Relaxed surfaces of Mg2N2Zn (P3m1)

Miller indices refer to the conventional cell with roughly a = 3.4 Å, c = 5.5 Å. A slab's termination, or an adsorbate's site, needn't be the most stable one. Unless it was free, the lattice is the bulk crystal's, which may come from another functional.

A (0001) slab (6 Mg, 6 N and 3 Zn atoms), relaxed in r2SCAN with the first 5 atoms held:
15
Lattice="3.3426 0 0 -1.6713 2.8947 0 0 0 29.9893" pbc="T T F"
Mg 0 1.93 13.013
N 1.671 0.965 13.822
Mg 0 0 15.002
N 0 1.93 16.617
Zn 1.671 0.965 16.977
Mg 0 1.93 7.211
N 1.671 0.965 7.967
Mg 0 0 9.214
N 0 1.93 10.732
Zn 1.671 0.965 11.185
Mg 0 1.93 18.858
N 1.671 0.965 19.596
Mg 0 0 20.852
N 0 1.93 22.353
Zn 1.671 0.965 22.842

A (01-13) slab (14 Mg, 14 N and 7 Zn atoms), relaxed in r2SCAN with the first 13 atoms held:
35
Lattice="3.3426 0 0 -1.6713 10.4723 0 0 0 25.0852" pbc="T T F"
N 1.671 3.276 10.835
Mg 0 2.024 10.967
N 0 8.839 11.213
Zn 1.671 9.84 11.454
Mg 1.671 7.136 12.013
N 0 5.676 12.453
Mg 1.671 4.424 12.585
N 0 0.767 12.831
Zn 1.671 1.768 13.072
Mg 0 9.537 13.631
N 1.671 8.077 14.07
Mg 0 6.825 14.202
N 1.671 3.168 14.449
Mg 0 0.094 7.286
N 0 9.298 7.402
Mg 1.671 8.018 7.564
Zn 1.671 5.039 8.043
N 0 3.998 8.246
Mg 1.671 2.614 8.789
N 1.671 6.711 9.139
N 0 0.954 9.155
Mg 0 10.201 9.378
Zn 0 7.435 9.787
Mg 0 4.621 10.33
Zn 0 4.131 14.733
Mg 0 1.342 15.205
N 0 10.439 15.605
Mg 1.671 9.176 15.866
N 0 5.531 16.073
Zn 1.671 6.35 16.624
Mg 1.671 3.559 16.763
N 0 2.277 17.142
Mg 1.671 1.07 17.363
N 1.671 8.061 17.675
Zn 0 8.139 18.247

A (01-12) slab (12 Mg, 12 N and 6 Zn atoms), relaxed in r2SCAN with the first 14 atoms held:
30
Lattice="3.3426 0 0 0 8.2323 0 0 0 26.6509" pbc="T T F"
Mg 0 1.217 11.303
Mg 0 3.988 11.276
Zn 0 6.75 11.259
N 1.671 2.471 11.42
N 0 7.851 12.884
Zn 1.671 0.553 13.317
Mg 1.671 6.024 13.334
Mg 1.671 3.253 13.361
N 0 4.507 13.478
N 1.671 1.655 14.942
Zn 0 2.589 15.375
Mg 0 5.288 15.419
Mg 0 8.06 15.392
N 1.671 6.542 15.536
Mg 0 5.238 7.238
N 1.671 6.556 7.325
Mg 0 7.888 7.254
N 0 3.753 8.706
N 0 0.513 9.198
Mg 1.671 2.138 9.17
Zn 1.671 4.724 9.213
Mg 1.671 7.482 9.303
N 1.671 5.891 10.768
N 0 3.702 16.955
Mg 1.671 1.677 17.289
N 0 0.393 17.414
Mg 1.671 7.324 17.574
Zn 1.671 4.419 17.691
N 1.671 5.833 19.055
Zn 0 5.887 19.648
